Relaxed surfaces of Cs2AgScF6 (Fm-3m)

Miller indices refer to the conventional cell with roughly a = 8.9 Å. A slab's termination, or an adsorbate's site, needn't be the most stable one. Unless it was free, the lattice is the bulk crystal's, which may come from another functional.

A (111) slab (6 Ag, 12 Cs, 36 F and 6 Sc atoms), relaxed in r2SCAN+rVV10:
60
Lattice="6.2971 0 0 0 10.9069 0 0 0 31.8047" pbc="T T F"
Ag 0 3.618 8.597
F 1.747 4.662 9.444
F 4.55 4.662 9.444
F 0 1.61 9.525
Cs 3.149 1.623 9.55
Cs 0 7.429 9.481
F 3.149 7.15 9.662
F 1.445 10.074 9.703
F 4.852 10.074 9.703
Sc 3.149 5.482 10.67
Sc 0 10.88 10.76
F 3.149 3.761 11.776
F 1.41 0.893 11.924
F 4.887 0.893 11.924
F 1.693 6.204 11.876
F 4.604 6.204 11.876
Cs 3.149 9.075 12.008
F 0 9.275 11.994
Cs 0 3.633 12.125
Ag 3.149 1.825 13.324
Ag 0 7.262 13.319
Cs 3.149 5.461 14.582
Cs 0 10.901 14.618
F 1.429 2.817 14.741
F 4.868 2.817 14.741
F 0 5.279 14.732
F 1.722 8.259 14.738
F 4.575 8.259 14.738
F 3.149 10.743 14.748
Sc 0 3.636 15.902
Sc 3.149 9.089 15.902
F 0 1.992 17.072
F 1.429 4.454 17.064
F 4.868 4.454 17.064
F 3.149 7.435 17.057
F 1.722 9.919 17.067
F 4.575 9.919 17.067
Cs 3.149 1.811 17.223
Cs 0 7.277 17.187
Ag 0 0.009 18.485
Ag 3.149 5.446 18.48
Cs 0 3.638 19.679
F 0 8.903 19.81
Cs 3.149 9.103 19.796
F 1.693 1.068 19.928
F 4.604 1.068 19.928
F 1.41 6.378 19.88
F 4.887 6.378 19.88
F 3.149 3.51 20.028
Sc 0 7.298 21.045
Sc 3.149 1.789 21.135
F 3.149 0.121 22.143
F 1.445 8.104 22.101
F 4.852 8.104 22.101
Cs 3.149 5.648 22.255
F 0 5.662 22.28
Cs 0 10.749 22.324
F 1.747 2.61 22.361
F 4.55 2.61 22.361
Ag 0 3.654 23.208

A (110) slab (4 Ag, 8 Cs, 24 F and 4 Sc atoms), relaxed in r2SCAN+rVV10:
40
Lattice="6.2971 0 0 0 8.9054 0 0 0 28.6776" pbc="T T F"
F 1.515 0 8.363
F 4.782 0 8.363
Sc 0 0 9.57
Cs 3.149 2.09 9.579
Cs 3.149 6.816 9.579
F 0 2.104 9.678
Ag 0 4.453 9.739
F 0 6.802 9.678
F 1.392 0 11.109
F 4.905 0 11.109
F 1.756 4.453 11.265
F 4.541 4.453 11.265
F 3.149 2.439 12.727
Sc 3.149 4.453 12.73
F 3.149 6.466 12.727
Ag 3.149 0 12.774
Cs 0 2.186 12.782
Cs 0 6.72 12.782
F 1.711 4.453 14.137
F 4.586 4.453 14.137
F 1.438 0 14.541
F 4.859 0 14.541
Sc 0 0 15.948
Cs 3.149 2.267 15.896
Ag 0 4.453 15.904
Cs 3.149 6.638 15.896
F 0 2.013 15.951
F 0 6.892 15.951
F 1.392 0 17.412
F 4.905 0 17.412
F 1.757 4.453 17.569
F 4.54 4.453 17.569
Ag 3.149 0 18.939
F 3.149 2.349 19
F 3.149 6.556 19
Cs 0 2.363 19.099
Sc 3.149 4.453 19.107
Cs 0 6.542 19.099
F 1.634 4.453 20.315
F 4.663 4.453 20.315

A (100) slab (3 Ag, 6 Cs, 18 F and 3 Sc atoms), relaxed in r2SCAN+rVV10:
30
Lattice="6.2971 0 0 0 6.2971 0 0 0 29.7382" pbc="T T F"
F 0 0 8.367
Cs 3.149 0 8.356
Sc 0 0 10.332
F 1.491 1.402 10.392
F 4.806 1.402 10.392
F 1.491 4.895 10.392
F 4.806 4.895 10.392
Ag 3.149 3.149 10.485
F 0 0 12.376
Cs 0 3.149 12.581
Cs 3.149 0 12.668
F 3.149 3.149 12.858
Ag 0 0 14.869
F 1.719 1.725 14.869
F 4.578 1.725 14.869
Sc 3.149 3.149 14.869
F 1.719 4.572 14.869
F 4.578 4.572 14.869
F 3.149 3.149 16.88
Cs 3.149 0 17.071
Cs 0 3.149 17.158
F 0 0 17.362
F 1.491 1.402 19.346
F 4.806 1.402 19.346
Ag 3.149 3.149 19.253
F 1.491 4.895 19.346
F 4.806 4.895 19.346
Sc 0 0 19.406
F 0 0 21.371
Cs 3.149 0 21.382

A (110) slab (6 Ag, 12 Cs, 36 F and 6 Sc atoms), relaxed in r2SCAN+rVV10 with the first 20 atoms held:
60
Lattice="6.2971 0 0 0 8.9054 0 0 0 34.9747" pbc="T T F"
F 1.426 0 14.487
F 4.871 0 14.487
Sc 0 0 15.913
F 0 2.017 15.913
Cs 3.149 2.226 15.913
Ag 0 4.453 15.913
Cs 3.149 6.679 15.913
F 0 6.889 15.913
F 1.426 0 17.339
F 4.871 0 17.339
F 1.723 4.453 17.636
F 4.575 4.453 17.636
Ag 3.149 0 19.062
Cs 0 2.226 19.062
F 3.149 2.436 19.062
Sc 3.149 4.453 19.062
F 3.149 6.469 19.062
Cs 0 6.679 19.062
F 1.723 4.453 20.488
F 4.575 4.453 20.488
F 1.518 0 8.348
F 4.779 0 8.348
Sc 0 0 9.55
Cs 3.149 2.091 9.58
Cs 3.149 6.814 9.58
F 0 2.106 9.665
Ag 0 4.453 9.743
F 0 6.8 9.665
F 1.391 0 11.089
F 4.906 0 11.089
F 1.756 4.453 11.281
F 4.541 4.453 11.281
Ag 3.149 0 12.749
F 3.149 2.441 12.741
Sc 3.149 4.453 12.75
F 3.149 6.464 12.741
Cs 0 2.189 12.764
Cs 0 6.716 12.764
F 1.715 4.453 14.163
F 4.582 4.453 14.163
F 1.433 0 20.811
F 4.864 0 20.811
Sc 0 0 22.225
F 0 2.011 22.234
Cs 3.149 2.264 22.211
Ag 0 4.453 22.225
Cs 3.149 6.642 22.211
F 0 6.894 22.234
F 1.393 0 23.693
F 4.904 0 23.693
F 1.758 4.453 23.886
F 4.54 4.453 23.886
Ag 3.149 0 25.231
F 3.149 2.347 25.31
F 3.149 6.558 25.31
Cs 0 2.362 25.394
Sc 3.149 4.453 25.424
Cs 0 6.544 25.394
F 1.631 4.453 26.627
F 4.666 4.453 26.627
